Relaxed point defects in GeSeS (P21/c)

Each is one defect in a periodic cell, named by the atoms that it adds and removes. Nearby atoms may have rearranged, and its site needn't be the most stable one. Unless it was free, the lattice is the bulk crystal's, which may come from another functional.

One S vacancy (Ge16S15Se16, charge +2), relaxed in r2SCAN+rVV10:
47
Lattice="-7.8501 -8.4338 0.2363 7.8501 -8.4338 -0.2363 -7.2306 0 9.5496" pbc="T T T"
Ge 1.081 -7.226 -0.001
Ge -1.036 -9.422 0.279
S 1.268 -14.001 1.027
S 4.965 -9.548 1.029
Se -2.875 -13.561 1.121
Ge -0.628 -12.903 1.102
S -3.027 -9.562 1.229
Se -6.784 -9.362 1.249
S 1.116 -5.343 1.183
Se -2.864 -5.167 1.205
Se 1.088 -9.233 1.284
Ge -0.789 -5.393 2.348
Ge -2.816 -3.078 2.335
Ge -2.884 -11.487 2.379
Se -0.593 -11.609 3.081
Se -0.755 -3.293 3.475
S -4.754 -3.205 3.459
S -0.757 -7.258 3.553
S -4.647 -11.57 3.713
Se -4.755 -7.552 3.67
Se 2.942 -7.604 3.738
Ge -2.644 -7.23 4.729
Ge -4.594 -9.61 4.827
Ge -4.705 -1.444 4.774
S 1.332 -9.794 5.801
S -2.449 -13.904 5.946
Se -2.485 -9.324 5.862
Ge -11.173 -7.468 5.889
S -2.564 -5.355 5.933
Se -10.363 -9.628 6.041
S -6.475 -9.549 6.07
Se -6.522 -5.271 6.085
Se -6.414 -13.431 6.216
Ge -4.273 -13.557 7.229
Ge -4.413 -5.446 7.169
Ge -6.291 -11.347 7.328
Ge -6.492 -3.217 7.269
Se -0.489 -7.585 8.021
S -12.077 -7.212 8.348
Se -4.2 -11.543 8.424
Se -8.261 -7.531 8.448
S -4.288 -7.33 8.357
Se -4.414 -3.405 8.376
S -8.405 -3.125 8.417
S -8.154 -11.466 8.677
Ge -6.238 -15.827 9.275
Ge -8.295 -1.201 9.524

One S vacancy (Ge16S15Se16), relaxed in r2SCAN+rVV10:
47
Lattice="-7.8501 -8.4338 0.2363 7.8501 -8.4338 -0.2363 -7.2306 0 9.5496" pbc="T T T"
Ge -6.901 -7.329 0.344
S 5.005 -9.592 0.954
Se 1.107 -9.355 1.063
S 1.069 -5.377 1.117
Se -3.007 -13.546 1.215
Se -2.888 -5.095 1.249
S -2.849 -9.595 1.27
Se -6.819 -9.445 1.407
S 0.822 -14.092 1.59
Ge -0.798 -5.395 2.334
Ge -2.841 -11.504 2.416
Ge -2.767 -3.025 2.405
Ge -1.167 -14.066 2.659
Se 3.155 -7.413 3.333
S -0.73 -7.292 3.502
Se -0.689 -3.33 3.507
Se -0.82 -11.876 3.586
S -4.729 -11.483 3.607
S -4.627 -2.962 3.621
Se -4.709 -7.555 3.709
Ge -2.525 -15.411 4.474
Ge -2.587 -7.29 4.74
Ge -4.458 -1.04 4.731
Ge -4.585 -9.641 4.841
S 1.555 -9.471 5.781
Se -10.107 -9.113 5.798
Se -2.463 -9.372 5.878
S -2.485 -5.408 5.926
Se -6.438 -5.056 5.933
S -2.575 -13.752 6.009
Se -6.503 -13.607 6.063
S -6.446 -9.625 6.068
Ge -4.388 -5.383 7.088
Ge -6.341 -2.986 7.112
Ge -4.445 -13.876 7.22
Ge -6.452 -11.534 7.222
Se -0.439 -7.549 8.172
Se -4.278 -3.308 8.246
S -8.264 -3.053 8.247
S -4.382 -7.282 8.25
Se -4.446 -11.833 8.446
S -8.372 -11.491 8.357
Se -8.353 -7.527 8.43
S -12.209 -7.262 8.744
Ge -6.244 -7.263 9.483
Ge -8.225 -1.217 9.506
Ge -8.237 -9.62 9.56

One S vacancy (Ge16S15Se16, charge -2), loosely relaxed in r2SCAN+rVV10:
47
Lattice="-7.8501 -8.4338 0.2363 7.8501 -8.4338 -0.2363 -7.2306 0 9.5496" pbc="T T T"
Ge 0.92 -7.302 -0.003
Ge -0.998 -1.054 0.118
S 1.173 -13.627 1.014
S -2.917 -9.732 1.134
S 4.956 -9.529 1.079
Se 0.993 -9.358 1.161
S 0.997 -5.403 1.175
Se -2.965 -5.1 1.265
Se -2.688 -13.68 1.446
Se -6.8 -9.135 1.488
Ge -2.639 -11.573 2.425
Ge -0.882 -5.376 2.365
Ge -2.899 -3.03 2.455
Ge -0.461 -13.934 2.753
Se -0.576 -11.494 3.478
Se 2.894 -7.582 3.471
S -4.577 -11.49 3.6
S -0.841 -7.265 3.551
Se -0.813 -3.328 3.567
S -4.789 -3.042 3.607
Se -4.758 -7.514 3.683
Ge -2.47 -15.769 4.161
Ge -4.595 -9.628 4.787
Ge -2.684 -7.214 4.798
Ge -4.614 -1.15 4.854
S -2.492 -13.939 5.734
Se -6.472 -13.611 5.918
S -6.502 -9.64 5.945
S 1.385 -9.611 5.903
Se -10.353 -9.419 6.008
Se -2.558 -9.272 5.965
S -2.624 -5.33 5.986
Se -6.567 -5.112 6.158
Ge -4.31 -13.884 6.929
Ge -6.412 -11.555 7.1
Ge -4.471 -5.395 7.241
Ge -6.437 -3.032 7.321
Se -4.277 -11.776 8.092
Se -0.459 -7.466 8.209
S -8.282 -11.544 8.312
Se -8.352 -7.567 8.357
S -12.215 -7.305 8.436
S -4.397 -7.295 8.382
Se -4.366 -3.359 8.447
S -8.308 -2.981 8.542
Ge -6.174 -15.521 9.505
Ge -8.272 -9.656 9.507

One S vacancy (Ge16S15Se16, charge -1, atomic moments summing to 0.7 μB), relaxed in r2SCAN+rVV10:
47
Lattice="-7.8501 -8.4338 0.2363 7.8501 -8.4338 -0.2363 -7.2306 0 9.5496" pbc="T T T"
Ge 1.049 -15.64 0.015
Ge 0.951 -7.291 -0.021
Ge -0.973 -1.128 0.056
S 5.011 -9.531 1.048
Se 1.034 -9.369 1.121
S 1.048 -13.804 1.22
Se -2.917 -13.566 1.216
S -2.889 -9.635 1.219
S 1.035 -5.399 1.16
Se -2.923 -5.072 1.257
Se -6.779 -9.277 1.456
Ge -2.768 -11.545 2.391
Ge -0.843 -5.383 2.355
Ge -2.821 -3.009 2.443
Ge -0.88 -14.073 2.531
Se 3.065 -7.478 3.43
Se -0.704 -11.797 3.47
S -0.798 -7.274 3.534
Se -0.738 -3.327 3.54
S -4.667 -11.501 3.593
S -4.7 -2.983 3.621
Se -4.751 -7.542 3.693
Ge -2.461 -15.57 4.426
Ge -4.598 -9.646 4.805
Ge -2.653 -7.259 4.77
Ge -4.532 -1.083 4.806
S 1.449 -9.541 5.818
S -2.516 -13.793 5.92
Se -2.516 -9.339 5.908
Se -6.476 -13.598 6.01
S -6.475 -9.64 6.008
Se -10.246 -9.275 5.971
S -2.572 -5.381 5.964
Se -6.521 -5.086 6.046
Ge -4.364 -13.851 7.102
Ge -6.44 -11.539 7.184
Ge -4.452 -5.398 7.17
Ge -6.401 -3.004 7.205
Se -0.425 -7.507 8.202
Se -4.38 -11.791 8.322
S -8.346 -11.524 8.34
S -4.4 -7.301 8.319
Se -4.341 -3.335 8.342
Se -8.351 -7.553 8.401
S -8.288 -3.005 8.405
S -12.182 -7.293 8.553
Ge -8.268 -9.644 9.539

One S vacancy (Ge16S15Se16, charge +1, atomic moments summing to 0.7 μB), relaxed in r2SCAN+rVV10:
47
Lattice="-7.8501 -8.4338 0.2363 7.8501 -8.4338 -0.2363 -7.2306 0 9.5496" pbc="T T T"
Ge -6.894 -7.307 0.347
S 5.012 -9.585 0.96
Se 1.11 -9.37 1.041
S 1.078 -5.375 1.11
Se -2.995 -13.555 1.202
Se -2.884 -5.097 1.242
S -2.85 -9.595 1.293
Se -6.813 -9.437 1.402
S 0.848 -14.091 1.628
Ge -0.791 -5.4 2.323
Ge -2.878 -11.519 2.413
Ge -2.772 -3.027 2.4
Ge -1.164 -14.099 2.653
Se 3.15 -7.407 3.332
S -0.717 -7.298 3.488
Se -0.682 -3.326 3.497
Se -0.861 -11.9 3.626
S -4.757 -11.491 3.623
S -4.629 -2.959 3.622
Se -4.706 -7.562 3.71
Ge -2.522 -15.43 4.461
Ge -2.575 -7.295 4.725
Ge -4.47 -1.037 4.738
Ge -4.592 -9.641 4.856
S 1.549 -9.469 5.788
Se -10.118 -9.107 5.821
Se -2.451 -9.387 5.863
S -2.468 -5.418 5.923
Se -6.432 -5.051 5.922
S -2.549 -13.759 6.001
Se -6.503 -13.602 6.058
S -6.453 -9.615 6.08
Ge -4.38 -5.382 7.079
Ge -6.338 -2.986 7.116
Ge -4.438 -13.85 7.217
Ge -6.459 -11.524 7.231
Se -0.442 -7.523 8.195
S -4.386 -7.29 8.233
Se -4.27 -3.311 8.243
S -8.268 -3.046 8.242
Se -4.445 -11.815 8.449
S -8.385 -11.496 8.357
Se -8.359 -7.523 8.436
S -12.21 -7.249 8.731
Ge -6.242 -7.258 9.476
Ge -8.222 -1.214 9.506
Ge -8.249 -9.624 9.558

One S vacancy (Ge16S15Se16, charge +2), relaxed in HSE06:
47
Lattice="-7.8501 -8.4338 0.2363 7.8501 -8.4338 -0.2363 -7.2306 0 9.5496" pbc="T T T"
Ge 1.056 -7.227 0.005
Ge -1.021 -9.444 0.28
S 1.254 -14 1.016
S 5.014 -9.553 1.024
Se -2.869 -13.54 1.119
Ge -0.627 -12.905 1.104
S -3.008 -9.583 1.216
Se -6.762 -9.349 1.224
S 1.087 -5.361 1.193
Se -2.848 -5.133 1.207
Se 1.084 -9.223 1.281
Ge -2.78 -3.063 2.341
Ge -2.875 -11.482 2.379
Ge -0.803 -5.393 2.364
Se -0.6 -11.612 3.062
Se -0.747 -3.31 3.491
S -4.714 -3.175 3.455
S -0.783 -7.251 3.56
S -4.639 -11.551 3.699
Se -4.761 -7.568 3.678
Se 2.953 -7.622 3.745
Ge -2.663 -7.244 4.732
Ge -4.596 -9.614 4.831
Ge -4.688 -1.44 4.782
S 1.341 -9.799 5.782
Se -2.508 -9.32 5.868
Ge -11.185 -7.464 5.896
S -2.586 -5.391 5.947
S -2.474 -13.911 5.97
Se -10.382 -9.609 6.077
S -6.469 -9.565 6.075
Se -6.527 -5.256 6.073
Se -6.414 -13.423 6.213
Ge -4.295 -13.559 7.234
Ge -4.44 -5.455 7.162
Ge -6.482 -3.211 7.246
Ge -6.279 -11.357 7.331
Se -0.478 -7.596 8.024
S -12.101 -7.195 8.348
Se -4.192 -11.55 8.408
S -4.323 -7.319 8.361
Se -4.425 -3.42 8.356
S -8.382 -3.103 8.396
Se -8.26 -7.562 8.453
S -8.128 -11.465 8.687
Ge -6.242 -15.816 9.272
Ge -8.263 -1.2 9.516

One S vacancy (Ge16S15Se16, charge +1, atomic moments summing to 0.7 μB), loosely relaxed in HSE06:
47
Lattice="-7.8501 -8.4338 0.2363 7.8501 -8.4338 -0.2363 -7.2306 0 9.5496" pbc="T T T"
Ge 0.948 -15.655 0.121
S 5.07 -9.578 0.956
Se 1.151 -9.363 1.035
S 1.059 -5.396 1.128
Se -2.988 -13.557 1.159
Se -2.869 -5.074 1.24
S -2.727 -9.644 1.379
Se -6.751 -9.334 1.388
S 0.781 -14.052 1.704
Ge -0.804 -5.395 2.34
Ge -2.972 -11.572 2.413
Ge -2.734 -3.016 2.386
Ge -1.241 -14.202 2.64
Se 3.115 -7.434 3.332
S -0.718 -7.279 3.509
Se -0.681 -3.335 3.496
S -4.844 -11.469 3.573
Se -4.677 -7.553 3.649
S -4.61 -2.953 3.575
Se -1.185 -12.151 3.974
Ge -2.56 -15.527 4.406
Ge -2.583 -7.309 4.713
Ge -4.479 -1.066 4.713
Ge -4.618 -9.61 4.793
S 1.572 -9.489 5.782
Se -10.138 -9.138 5.798
Se -2.522 -9.386 5.854
S -2.492 -5.453 5.922
Se -6.411 -5.026 5.936
S -2.483 -13.836 5.952
Se -6.455 -13.547 6.026
S -6.472 -9.591 6.009
Ge -4.382 -5.405 7.085
Ge -6.288 -2.98 7.128
Ge -4.436 -13.773 7.198
Ge -6.432 -11.473 7.175
Se -0.425 -7.491 8.209
Se -4.228 -3.332 8.224
S -8.327 -11.495 8.333
S -4.409 -7.282 8.258
S -8.196 -2.999 8.274
Se -4.402 -11.729 8.364
Se -8.364 -7.574 8.475
S -12.205 -7.129 8.755
Ge -6.256 -7.263 9.494
Ge -8.156 -1.166 9.522
Ge -8.18 -9.663 9.569

One S vacancy (Ge16S15Se16), loosely relaxed in HSE06:
47
Lattice="-7.8501 -8.4338 0.2363 7.8501 -8.4338 -0.2363 -7.2306 0 9.5496" pbc="T T T"
Ge -6.929 -7.329 0.367
S 5.024 -9.608 0.947
Se 1.108 -9.345 1.062
S 1.044 -5.394 1.135
Se -3.004 -13.545 1.232
Se -2.885 -5.086 1.249
S -2.823 -9.608 1.258
Se -6.816 -9.446 1.401
S 0.792 -14.115 1.624
Ge -0.817 -5.396 2.345
Ge -2.822 -11.504 2.407
Ge -2.748 -3.026 2.398
Ge -1.193 -14.069 2.681
Se 3.152 -7.405 3.316
S -0.761 -7.283 3.507
Se -0.69 -3.337 3.507
Se -0.832 -11.893 3.599
S -4.7 -11.467 3.596
S -4.598 -2.935 3.609
Se -4.712 -7.563 3.712
Ge -2.545 -15.414 4.466
Ge -2.607 -7.294 4.742
Ge -4.428 -1.02 4.712
Ge -4.565 -9.641 4.835
S 1.597 -9.486 5.763
Se -10.085 -9.104 5.772
Se -2.463 -9.366 5.876
S -2.521 -5.429 5.933
Se -6.434 -5.039 5.929
S -2.598 -13.773 6.005
Se -6.496 -13.59 6.058
S -6.418 -9.639 6.057
Ge -4.412 -5.389 7.094
Ge -6.323 -2.982 7.104
Ge -4.459 -13.872 7.219
Ge -6.43 -11.53 7.218
Se -0.438 -7.565 8.181
Se -4.289 -3.33 8.25
S -8.234 -3.033 8.239
S -8.341 -11.468 8.346
S -4.411 -7.269 8.264
Se -4.447 -11.846 8.448
Se -8.347 -7.54 8.426
S -12.257 -7.239 8.755
Ge -6.263 -7.262 9.493
Ge -8.208 -1.222 9.511
Ge -8.218 -9.616 9.557

One S vacancy (Ge16S15Se16, charge -1, atomic moments summing to 0.7 μB), relaxed in HSE06:
47
Lattice="-7.8501 -8.4338 0.2363 7.8501 -8.4338 -0.2363 -7.2306 0 9.5496" pbc="T T T"
Ge 1.024 -15.638 0.021
Ge 0.935 -7.29 -0.017
Ge -0.954 -1.129 0.05
S 5.038 -9.55 1.036
Se 1.039 -9.354 1.123
S 1.009 -13.82 1.229
Se -2.909 -13.564 1.224
S -2.859 -9.652 1.216
S 1.01 -5.416 1.17
Se -2.917 -5.06 1.255
Se -6.779 -9.263 1.451
Ge -2.75 -11.55 2.389
Ge -0.859 -5.382 2.362
Ge -2.802 -3.008 2.437
Ge -0.902 -14.077 2.549
Se 3.067 -7.476 3.429
Se -0.708 -11.815 3.482
S -0.819 -7.261 3.54
Se -0.743 -3.337 3.545
S -4.643 -11.486 3.583
S -4.669 -2.966 3.614
Se -4.751 -7.553 3.697
Ge -2.477 -15.574 4.426
Ge -4.583 -9.647 4.799
Ge -2.668 -7.262 4.768
Ge -4.513 -1.074 4.795
S 1.473 -9.556 5.799
S -2.555 -13.824 5.933
Se -2.522 -9.325 5.907
Se -6.469 -13.578 6.009
S -6.452 -9.646 5.999
Se -10.238 -9.26 5.958
S -2.6 -5.402 5.97
Se -6.515 -5.071 6.039
Ge -4.39 -13.854 7.118
Ge -6.418 -11.53 7.179
Ge -4.471 -5.4 7.171
Ge -6.386 -3.002 7.193
Se -0.425 -7.52 8.201
Se -4.386 -11.802 8.329
S -8.313 -11.494 8.332
S -4.428 -7.288 8.324
Se -4.352 -3.353 8.34
Se -8.347 -7.562 8.401
S -8.259 -2.991 8.394
S -12.217 -7.288 8.562
Ge -8.246 -9.637 9.543

One S vacancy (Ge16S15Se16, charge -2), relaxed in HSE06:
47
Lattice="-7.8501 -8.4338 0.2363 7.8501 -8.4338 -0.2363 -7.2306 0 9.5496" pbc="T T T"
Ge 0.911 -7.297 -0.001
Ge -0.969 -1.057 0.115
S 1.134 -13.626 1.023
S -2.897 -9.75 1.125
S 4.997 -9.543 1.076
Se 0.973 -9.334 1.165
S 0.978 -5.415 1.183
Se -2.952 -5.076 1.263
Se -2.679 -13.668 1.472
Se -6.796 -9.109 1.487
Ge -2.62 -11.566 2.432
Ge -0.894 -5.374 2.369
Ge -2.881 -3.025 2.458
Ge -0.481 -13.944 2.766
Se -0.557 -11.51 3.463
Se 2.882 -7.584 3.486
S -4.563 -11.475 3.583
S -0.858 -7.245 3.562
Se -0.818 -3.338 3.567
S -4.764 -3.022 3.6
Se -4.753 -7.526 3.685
Ge -2.502 -15.775 4.181
Ge -4.579 -9.631 4.777
Ge -2.698 -7.218 4.798
Ge -4.605 -1.144 4.843
S -2.523 -13.964 5.749
Se -6.473 -13.592 5.915
S -6.473 -9.661 5.937
S 1.4 -9.621 5.885
Se -10.342 -9.415 5.97
Se -2.572 -9.259 5.966
S -2.646 -5.351 5.993
Se -6.563 -5.092 6.151
Ge -4.335 -13.888 6.932
Ge -6.394 -11.555 7.101
Ge -4.49 -5.403 7.236
Ge -6.418 -3.026 7.309
Se -4.28 -11.797 8.094
Se -0.452 -7.484 8.212
S -8.262 -11.535 8.299
Se -8.336 -7.592 8.363
S -12.253 -7.286 8.446
S -4.419 -7.286 8.386
Se -4.376 -3.383 8.441
S -8.275 -2.971 8.536
Ge -6.197 -15.51 9.516
Ge -8.258 -9.668 9.507
